Relaxed crystal structures

Li7MgB7 (P-6m2), relaxed in r2SCAN:
{"group": "P-6m2", "cell": {"a": 3.996, "c": 11.133}, "sites": [["Mg", "1d", "1/3", "2/3", 0.5], ["Li", "1c", "1/3", "2/3", 0], ["Li", "2h", "1/3", "2/3", 0.2359], ["Li", "2i", "2/3", "1/3", 0.1173], ["Li", "2i", "2/3", "1/3", 0.3544], ["B", "1a", 0, 0, 0], ["B", "2g", 0, 0, 0.1423], ["B", "2g", 0, 0, 0.2842], ["B", "2g", 0, 0, 0.4274]]}

Li9MgB9 (P-6m2), relaxed in r2SCAN:
{"group": "P-6m2", "cell": {"a": 3.999, "c": 14.221}, "sites": [["Mg", "1d", "1/3", "2/3", 0.5], ["Li", "1e", "2/3", "1/3", 0], ["Li", "2h", "1/3", "2/3", 0.0947], ["Li", "2i", "2/3", "1/3", 0.1897], ["Li", "2h", "1/3", "2/3", 0.2863], ["Li", "2i", "2/3", "1/3", 0.3811], ["B", "1a", 0, 0, 0], ["B", "2g", 0, 0, 0.1107], ["B", "2g", 0, 0, 0.2216], ["B", "2g", 0, 0, 0.3321], ["B", "2g", 0, 0, 0.4436]]}

Li10B8C (P-6m2), relaxed in r2SCAN:
{"group": "P-6m2", "cell": {"a": 3.971, "c": 13.902}, "sites": [["Li", "1d", "1/3", "2/3", 0.5], ["Li", "1e", "2/3", "1/3", 0], ["Li", "2h", "1/3", "2/3", 0.1098], ["Li", "2i", "2/3", "1/3", 0.2076], ["Li", "2h", "1/3", "2/3", 0.3029], ["Li", "2i", "2/3", "1/3", 0.4021], ["C", "1a", 0, 0, 0], ["B", "2g", 0, 0, 0.1045], ["B", "2g", 0, 0, 0.2169], ["B", "2g", 0, 0, 0.3304], ["B", "2g", 0, 0, 0.4433]]}

Li9MgB9 (Cm), relaxed in r2SCAN:
{"group": "Cm", "cell": {"a": 9.078, "b": 3.994, "c": 14.216, "beta": 130.09}, "sites": [["Mg", "2a", 0.3333, 0, 0.136], ["Li", "2a", 0.3365, 0, 0.3479], ["Li", "2a", 0.339, 0, 0.5433], ["Li", "2a", 0.3396, 0, 0.7338], ["Li", "2a", 0.3439, 0, 0.9302], ["Li", "2a", 0.6715, 0, 0.1776], ["Li", "2a", 0.6746, 0, 0.3835], ["Li", "2a", 0.6705, 0, 0.5739], ["Li", "2a", 0.6751, 0, 0.7672], ["Li", "2a", 0.6677, 0, 0.9563], ["B", "2a", 0.0018, 0, 0.044], ["B", "2a", 0.0046, 0, 0.1565], ["B", "2a", 0.0031, 0, 0.2678], ["B", "2a", 0.0038, 0, 0.3793], ["B", "2a", 0.0042, 0, 0.4902], ["B", "2a", 0.0065, 0, 0.602], ["B", "2a", 0.0062, 0, 0.7128], ["B", "2a", 0.0074, 0, 0.824], ["B", "2a", 0.0064, 0, 0.9347]]}

Li9MgB9 (Cm), relaxed in r2SCAN:
{"group": "Cm", "cell": {"a": 13.331, "b": 4.006, "c": 14.208, "beta": 148.67}, "sites": [["Mg", "2a", 0.3333, 0, 0.272], ["Li", "2a", 0.3387, 0, 0.4817], ["Li", "2a", 0.3351, 0, 0.6727], ["Li", "2a", 0.3421, 0, 0.8765], ["Li", "2a", 0.3363, 0, 0.0675], ["Li", "2a", 0.6649, 0, 0.0258], ["Li", "2a", 0.6629, 0, 0.2427], ["Li", "2a", 0.6758, 0, 0.4449], ["Li", "2a", 0.6784, 0, 0.6522], ["Li", "2a", 0.6722, 0, 0.8399], ["B", "2a", -0.0004, 0, 0.0344], ["B", "2a", 0.0043, 0, 0.1491], ["B", "2a", 0.0032, 0, 0.2587], ["B", "2a", 0.0047, 0, 0.3712], ["B", "2a", 0.0019, 0, 0.4808], ["B", "2a", 0.0049, 0, 0.5946], ["B", "2a", 0.0056, 0, 0.706], ["B", "2a", 0.0036, 0, 0.8153], ["B", "2a", 0.0071, 0, 0.9292]]}
